Relaxed point defects in Ta4C2N (R-3m)

Each is one defect in a periodic cell, named by the atoms that it adds and removes. Nearby atoms may have rearranged, and its site needn't be the most stable one. Unless it was free, the lattice is the bulk crystal's, which may come from another functional.

Pb in place of one Ta atom (C18N9PbTa35), relaxed in r2SCAN:
63
Lattice="-1.5682 -0.9054 -10.0357 -7.841 0.9054 10.0357 10.9774 6.3378 -20.0715" pbc="T T T"
Pb 9.414 5.435 -25.839
Ta 6.275 3.623 -23.852
C 4.704 4.523 -22.671
C 7.848 4.531 -22.65
Ta 4.701 2.714 -21.465
Ta 3.151 5.424 -21.429
Ta 6.267 5.428 -21.441
Ta 9.405 5.43 -21.418
N 6.269 3.62 -20.171
Ta 4.777 4.482 -18.727
Ta 7.766 4.484 -18.73
C 3.173 5.411 -17.575
C 9.372 5.411 -17.576
C 4.705 2.716 -17.483
C 6.273 5.431 -17.483
Ta 3.141 3.624 -16.345
Ta 6.274 3.622 -16.289
Ta 4.708 6.332 -16.346
Ta 7.843 6.333 -16.347
Ta -0.002 1.807 -13.804
Ta 3.136 1.811 -13.803
Ta 4.699 4.53 -13.814
Ta 1.569 4.456 -13.726
C 0.027 0.016 -12.594
C -1.573 2.718 -12.635
C 1.572 2.684 -12.6
C 4.704 2.716 -12.635
C 3.133 5.435 -12.607
Ta -1.568 0.922 -11.394
Ta 1.571 0.907 -11.397
Ta -0.007 3.619 -11.405
Ta 3.147 3.624 -11.397
N 0.005 1.822 -10.039
N 3.139 1.812 -10.041
N 1.566 4.51 -10.04
N 4.711 4.513 -10.041
Ta -0.03 -0.018 -8.681
Ta 1.568 2.716 -8.672
Ta 4.701 2.714 -8.671
Ta -1.571 2.801 -8.691
Ta 3.135 5.464 -8.683
C -1.569 0.948 -7.539
C 1.571 0.907 -7.463
C 3.135 3.619 -7.464
C -0.002 3.622 -7.447
Ta -3.132 1.813 -6.309
Ta -0.003 1.816 -6.31
Ta 3.138 1.812 -6.263
Ta 1.565 4.531 -6.311
Ta -6.277 0 -3.768
Ta -1.569 2.71 -3.778
Ta -3.198 0.036 -3.69
Ta 0.06 0.034 -3.68
C -4.731 0.925 -2.565
C -1.568 0.901 -2.571
Ta -3.129 1.819 -1.361
N -6.26 -0.001 -0.004
N -3.152 0.006 -0.004
N 0.002 0.001 -0.016
N -1.577 2.729 -0.005
Ta -4.705 0.905 1.364
Ta -1.542 0.889 1.353
C -3.14 1.811 2.572

Pb in place of one C atom (C17N9PbTa36), relaxed in r2SCAN:
63
Lattice="-1.5682 -0.9054 -10.0357 -7.841 0.9054 10.0357 10.9774 6.3378 -20.0715" pbc="T T T"
Ta 9.651 5.572 -26.106
Ta 6.291 3.632 -23.831
C 4.698 4.539 -22.683
C 7.845 4.529 -22.633
Ta 3.151 5.431 -21.429
Ta 6.273 5.448 -21.441
Ta 9.402 5.428 -21.374
N 6.171 3.563 -20.201
Ta 1.886 4.348 -18.844
Ta 4.705 4.516 -18.727
C 4.704 2.716 -17.473
C 3.15 5.438 -17.461
C 6.263 5.442 -17.465
Pb 9.418 5.438 -17.515
Ta 3.144 3.621 -16.303
Ta 6.273 3.622 -16.315
Ta 4.709 6.359 -16.306
Ta 7.613 6.473 -16.074
Ta 0.012 1.791 -13.773
Ta 3.126 1.805 -13.81
Ta 1.569 4.536 -13.762
Ta 4.694 4.542 -13.83
C 4.698 2.712 -12.683
C 0.01 0.006 -12.578
C -1.561 2.704 -12.648
C 1.581 2.709 -12.614
C 3.148 5.433 -12.591
Ta 6.266 3.618 -11.472
Ta -1.562 0.918 -11.393
Ta 1.587 0.916 -11.384
Ta 0.013 3.614 -11.405
Ta 3.148 3.606 -11.411
N 4.815 4.467 -10.17
N -1.534 -0.886 -10.03
N 0.012 1.809 -10.038
N 3.131 1.808 -10.044
N 1.576 4.488 -10.037
Ta -3.134 0.365 -8.808
Ta -0.307 5.255 -8.805
Ta -0.01 -0.006 -8.666
Ta -1.577 2.722 -8.691
Ta 1.57 2.735 -8.662
Ta 4.721 2.726 -8.702
C 1.574 0.909 -7.466
C -1.557 0.914 -7.426
C 0.004 3.608 -7.429
C 3.142 3.613 -7.428
Ta -3.133 1.818 -6.267
Ta 0.02 1.804 -6.27
Ta 3.127 1.805 -6.266
Ta 1.571 4.262 -6.038
Ta -1.56 2.699 -3.794
Ta -6.284 0.02 -3.737
Ta -3.129 -0.004 -3.726
Ta 0.01 0.006 -3.71
C -4.705 0.92 -2.578
C -1.562 0.915 -2.555
Ta -3.144 1.829 -1.375
N -1.564 2.842 -0.135
N -6.268 0.011 -0.003
N -3.167 0.026 -0.001
Ta -4.687 0.897 1.374
C -3.141 1.82 2.609

Pb in place of one N atom (C18N8PbTa36), relaxed in r2SCAN:
63
Lattice="-1.5682 -0.9054 -10.0357 -7.841 0.9054 10.0357 10.9774 6.3378 -20.0715" pbc="T T T"
Ta 9.416 5.436 -26.334
Ta 6.272 3.621 -23.921
C 4.78 4.484 -22.784
C 7.775 4.488 -22.788
Ta 3.323 5.324 -21.579
Ta 9.23 5.329 -21.581
Ta 4.71 2.719 -21.454
Ta 6.278 5.431 -21.46
N 3.168 3.575 -20.07
N 6.279 3.625 -20.09
Ta 4.702 4.53 -18.7
Ta 7.847 4.53 -18.7
C 4.708 2.718 -17.481
C 3.146 5.431 -17.464
C 6.275 5.434 -17.484
C 9.411 5.433 -17.474
Ta 3.17 3.616 -16.264
Ta 6.276 3.624 -16.328
Ta 4.727 6.32 -16.265
Ta 7.83 6.324 -16.276
Ta 0.025 1.818 -13.829
Ta 3.141 1.813 -13.776
Ta 1.581 4.503 -13.84
Ta 4.701 4.5 -13.84
C -1.568 2.803 -12.748
C 0.006 0.004 -12.63
C 1.573 2.72 -12.62
C 4.709 2.719 -12.623
C 3.141 5.428 -12.641
Ta -1.569 1.121 -11.543
Ta 1.571 0.907 -11.405
Ta 0.002 3.627 -11.425
Ta 3.144 3.631 -11.405
Pb -1.564 -0.903 -10.034
N 3.138 1.812 -10.014
N -3.16 1.861 -10.034
N 0.032 1.863 -10.032
N 1.544 4.48 -10.037
Ta -1.567 2.712 -8.664
Ta 4.707 2.717 -8.65
Ta 1.574 2.715 -8.644
Ta 0.187 0.108 -8.523
Ta 3.146 5.221 -8.525
C -1.565 0.914 -7.428
C 0.003 3.622 -7.448
C 1.643 0.948 -7.316
C 3.144 3.54 -7.321
Ta -3.125 1.842 -6.228
Ta -0.004 1.839 -6.229
Ta 3.145 1.816 -6.183
Ta 1.551 4.524 -6.24
Ta -6.254 0.018 -3.793
Ta -3.151 0.022 -3.804
Ta 0.001 0 -3.77
Ta -1.593 2.726 -3.805
C -4.698 0.908 -2.584
C -1.569 0.911 -2.605
Ta -3.125 1.812 -1.369
N -6.212 0.002 0.004
N -3.189 0.003 -0.001
Ta -4.703 0.911 1.392
Ta -1.747 1.019 1.51
C -3.204 1.858 2.715
